Relaxed surfaces of KCuIr2O6 (P-31m)

Miller indices refer to the conventional cell with roughly a = 5.3 Å, c = 6.1 Å. A slab's termination, or an adsorbate's site, needn't be the most stable one. Unless it was free, the lattice is the bulk crystal's, which may come from another functional.

A (10-12) slab (4 Cu, 8 Ir, 4 K and 24 O atoms, net moment 12 μB), relaxed in r2SCAN with the first 16 atoms held:
40
Lattice="5.2703 0 0 0 11.104 0 0 0 25.1649" pbc="T T F"
O 3.48 3.038 10.472
O 4.375 5.436 11.212
Cu 0 3.6 11.283
K 2.635 9.152 11.283
O 0.895 1.763 11.354
Ir 2.635 2.349 12.149
O 1.79 4.162 12.095
O 3.53 0.56 12.188
Ir 0 1.098 13.016
O 4.375 2.887 12.977
O 0.845 10.389 13.07
O 1.74 1.684 13.811
K 0 5.399 13.882
Cu 2.635 10.951 13.882
O 3.53 9.115 13.953
O 4.425 0.409 14.693
O 2.167 8.847 7.493
O 0.94 6.813 8.006
Cu 2.818 7.247 8.315
Ir 0.563 8.862 8.286
O 5.194 10.454 8.604
K 5.227 1.909 8.74
O 3.503 5.539 8.795
O 4.387 7.918 9.205
O 0.897 4.325 9.629
Ir 0.032 6.121 9.564
Ir 2.625 4.889 10.452
O 1.653 6.554 10.609
O 0.982 7.997 14.556
Ir 0.01 9.662 14.713
O 1.739 10.226 15.536
Ir 2.603 8.43 15.601
O 3.519 6.633 15.96
K 2.679 1.538 16.425
O 4.402 9.012 16.37
O 2.712 4.097 16.561
Cu 5.087 7.304 16.849
Ir 2.073 5.689 16.879
O 1.695 7.738 17.159
O 0.468 5.704 17.672

A (0001) slab (4 Cu, 8 Ir, 4 K and 24 O atoms, net moment 16 μB), relaxed in r2SCAN:
40
Lattice="5.2703 0 0 0 9.1284 0 0 0 28.2044" pbc="T T F"
K 0.013 0 8.09
O 3.532 2.973 9.938
O 0.785 4.564 9.928
O 3.532 6.155 9.938
O 3.539 0 9.989
O 0.919 1.533 9.978
O 0.919 7.595 9.978
Cu 2.621 4.564 10.811
Ir 5.263 3.042 10.926
Ir 5.263 6.086 10.926
Cu 0.028 0 11.041
Ir 2.656 1.522 10.974
Ir 2.656 7.606 10.974
O 1.733 3.028 11.899
O 4.387 4.564 11.875
O 1.733 6.1 11.899
O 1.826 0 11.983
O 4.398 1.557 11.965
O 4.398 7.571 11.965
K 2.648 4.564 14.03
K 5.257 0 14.174
O 3.508 3.007 16.239
O 0.81 4.564 16.221
O 3.508 6.121 16.239
O 3.518 0 16.33
O 0.902 1.536 16.305
O 0.902 7.592 16.305
Ir 5.25 3.042 17.23
Cu 2.607 4.564 17.163
Ir 5.25 6.086 17.23
Ir 2.643 1.522 17.278
Ir 2.643 7.607 17.278
Cu 0.014 0 17.393
O 1.716 3.031 18.226
O 4.367 4.564 18.215
O 1.716 6.097 18.226
O 1.85 0 18.276
O 4.373 1.591 18.266
O 4.373 7.538 18.266
K 2.622 4.564 20.114

A (2-1-12) slab (6 Cu, 12 Ir, 6 K and 36 O atoms, net moment 24 μB), relaxed in r2SCAN:
60
Lattice="8.2308 0 0 0 9.1284 0 0 0 25.7916" pbc="T T F"
O 7.902 2.99 7.514
O 7.902 6.139 7.514
Cu 6.685 4.564 7.647
O 7.998 0 7.783
K 2.46 0 7.95
O 5.537 0 8.01
Ir 6.847 1.569 8.013
O 5.447 3.033 8.031
O 5.447 6.096 8.031
Ir 6.847 7.56 8.013
K 0.8 4.564 9.799
Cu 4.924 0 9.893
O 3.608 1.567 9.896
O 6.31 1.574 9.894
Ir 4.958 3.059 9.944
Ir 4.958 6.07 9.944
O 3.608 7.561 9.896
O 6.31 7.554 9.894
O 3.651 4.564 9.955
O 6.191 4.564 10.166
O 1.873 0 11.823
O 4.502 0 11.826
Ir 3.174 1.517 11.87
O 4.494 2.994 11.899
Cu 3.178 4.564 11.935
O 4.494 6.135 11.899
Ir 3.174 7.612 11.87
K 7.22 0 12.019
O 1.85 3.017 11.961
O 1.85 6.111 11.961
O 2.801 1.547 13.83
K 5.662 4.564 13.773
O 2.801 7.581 13.83
Cu 1.472 0 13.856
O 0.157 1.571 13.893
Ir 1.477 3.048 13.922
Ir 1.477 6.081 13.922
O 0.157 7.558 13.893
O 0.148 4.564 13.966
O 2.777 4.564 13.968
O 6.691 0 15.625
O 1 0 15.836
Ir 7.923 1.505 15.847
Ir 7.923 7.623 15.847
O 1.043 2.997 15.896
O 6.572 2.99 15.898
Cu 7.957 4.564 15.898
O 1.043 6.131 15.896
O 6.572 6.138 15.898
K 3.851 0 15.993
O 7.434 1.532 17.76
Ir 6.034 2.996 17.778
K 2.191 4.564 17.842
O 7.344 4.564 17.782
Ir 6.034 6.133 17.778
O 7.434 7.597 17.76
O 4.884 4.564 18.009
Cu 6.196 0 18.145
O 4.979 1.575 18.277
O 4.979 7.554 18.277

A (3-1-22) slab (7 Cu, 14 Ir, 7 K and 42 O atoms, net moment 23.8 μB), relaxed in r2SCAN with the first 23 atoms held:
70
Lattice="8.2308 0 0 -1.4815 12.2016 0 0 0 25.6998" pbc="T T F"
O 6.934 5.657 11.319
Ir 6.749 7.649 11.316
O 6.532 9.637 11.265
K 0.947 4.029 11.821
Cu 0.206 10.13 11.821
O 0.021 12.166 11.78
O 0.391 8.094 11.863
Ir 3.375 0.41 12.326
O 3.19 2.402 12.323
O 2.11 10.623 12.377
O 5.247 0.899 12.834
Ir 5.062 2.891 12.831
O 4.845 4.879 12.779
Cu 6.749 5.372 13.335
O 6.564 7.408 13.294
K 6.009 11.473 13.335
O 6.934 3.337 13.377
Ir 0.206 7.854 13.84
O 0.021 9.846 13.837
O 0.423 5.865 13.891
O 3.157 0.122 14.294
O 2.078 8.343 14.348
Ir 1.893 10.335 14.345
O 3.321 3.635 7.134
O 2.133 0.837 8.089
O 3.513 6.881 8.065
Ir 1.934 2.788 8.232
O 1.343 4.602 8.255
O 5.203 9.202 8.316
Ir 3.221 5.077 8.376
Cu 5.276 7.313 8.54
O 5.298 5.427 8.87
K 6.399 1.744 8.983
Ir 6.615 9.834 9.325
O 6.953 7.802 9.36
O 6.487 11.785 9.448
O 0.819 2.127 9.666
Ir 1.492 0.229 9.756
O 0.286 10.413 9.815
K 2.58 8.716 10.058
Cu 3.349 2.699 10.326
O 3.194 4.824 10.28
O 3.391 0.756 10.37
Ir 5.079 5.205 10.809
O 5.324 3.235 10.868
O 4.874 7.14 11.024
Cu 5.032 0.628 14.849
O 4.854 2.643 14.797
K 4.271 6.641 14.809
O 3.766 10.753 14.918
Ir 6.732 3.118 15.338
O 6.591 5.104 15.319
O 6.917 1.086 15.487
O 0.37 3.615 15.686
O 0.015 7.557 15.837
Ir 0.265 5.554 15.928
K 2.61 2.219 16.19
O 2.064 6.042 16.252
O 1.737 10.034 16.324
Cu 1.967 7.976 16.423
O 4.887 0.29 16.815
Ir 3.661 10.462 16.847
O 3.699 8.637 17.146
K -0.843 9.676 17.084
O 6.291 2.858 17.215
Ir 6.714 0.895 17.451
O -0.157 5.238 17.729
O 5.289 11.135 17.654
Cu -0.368 3.49 18.235
O 7.95 1.609 18.605

A (21-32) slab (7 Cu, 14 Ir, 7 K and 42 O atoms, net moment 21.9 μB), relaxed in r2SCAN with the first 30 atoms held:
70
Lattice="8.2308 0 0 1.4815 12.2016 0 0 0 27.5912" pbc="T T F"
O 1.299 3.403 11.808
K 4.115 3.415 11.796
O 6.932 3.426 11.783
Cu 4.856 9.515 11.796
O 0.356 0.948 12.24
O 3.019 0.875 12.323
Ir 6.543 7.034 12.301
Ir 8.231 4.553 12.805
O 3.525 10.712 12.783
O 6.188 10.639 12.866
Cu 1.687 2.072 13.31
K 2.428 8.172 13.31
O 5.244 8.184 13.298
O 7.843 8.161 13.323
O 1.331 5.632 13.837
O 6.899 5.706 13.754
Ir 4.856 11.792 13.815
O 8.587 3.268 14.297
Ir 6.543 9.311 14.32
O 3.019 3.195 14.381
O 2.075 0.74 14.812
O 4.674 0.717 14.837
K 7.49 0.728 14.824
Cu 8.231 6.829 14.824
Ir 1.687 4.348 15.329
O 5.212 10.464 15.268
O 7.875 10.39 15.351
Ir 3.375 1.867 15.834
O 6.899 8.026 15.812
O 1.331 7.952 15.895
O 2.347 10.824 8.005
O 4.223 8.4 8.386
Cu 0.028 0.065 8.78
O 6.29 6.336 8.756
Ir 3.139 9.725 9.265
O 8.322 3.629 9.464
Cu 7.477 5.227 9.607
Ir 5.062 7.319 9.686
O 7.084 1.079 9.793
O 1.376 1.044 9.891
O 4.434 10.8 10.276
O 1.912 10.707 10.549
K 7.417 10.968 10.561
Ir 8.205 2.313 10.715
O 3.614 8.394 10.692
O 6.243 8.368 10.844
O 5.132 6.16 11.255
Ir 3.143 11.973 11.305
O 7.922 5.932 11.396
K 5.679 5.391 16.022
O 8.623 5.542 16.309
O 3.001 5.437 16.37
Cu 6.498 11.535 16.375
O 1.949 2.948 16.677
O 4.712 2.976 16.87
Ir 8.253 9.116 16.858
O 3.704 0.627 17.339
Ir 1.662 6.537 17.449
K 3.758 10.298 17.526
O 9.343 10.579 17.745
Cu 3.452 4.157 17.904
O 6.919 10.15 17.913
O 8.708 7.789 18.224
Ir 5.031 1.617 18.424
O 6.943 1.494 18.488
Ir 7.977 11.72 18.46
O 2.32 5.504 18.819
K 0.943 2.835 19.143
O 3.733 2.752 19.191
O 5.221 0.181 19.707

A (10-11) slab (3 Cu, 6 Ir, 3 K and 18 O atoms, net moment 10 μB), relaxed in r2SCAN with the first 12 atoms held:
30
Lattice="5.2703 0 0 2.6351 7.7976 0 0 0 26.0841" pbc="T T F"
O 3.48 4.326 10.903
Cu 5.27 5.126 11.481
O 7.061 5.926 12.058
O 6.165 3.418 12.16
Ir 2.635 4.235 12.714
O 3.53 2.562 13.346
O 4.375 5.019 13.316
K 5.27 7.689 13.331
Ir 5.27 3.345 13.948
O 1.74 4.162 14.502
O 0.845 1.654 14.603
Cu 2.635 2.454 15.181
O 2.153 0.789 8.041
O 3.64 5.957 8.549
K 3.131 3.204 8.59
Cu 0.458 0.701 8.667
Ir 5.228 7.013 9.008
O 6.182 5.337 9.599
O 7.001 7.752 9.605
Ir 2.64 6.041 10.24
O 4.435 6.793 10.796
O 3.484 0.745 15.765
O 4.425 3.212 15.777
Ir 5.28 1.467 16.387
O 3.545 7.652 16.779
O 1.754 2.131 17.013
K 2.891 5.05 17.208
Ir 2.71 0.335 17.561
O 4.177 1.402 18.009
O 5.344 6.612 18.375
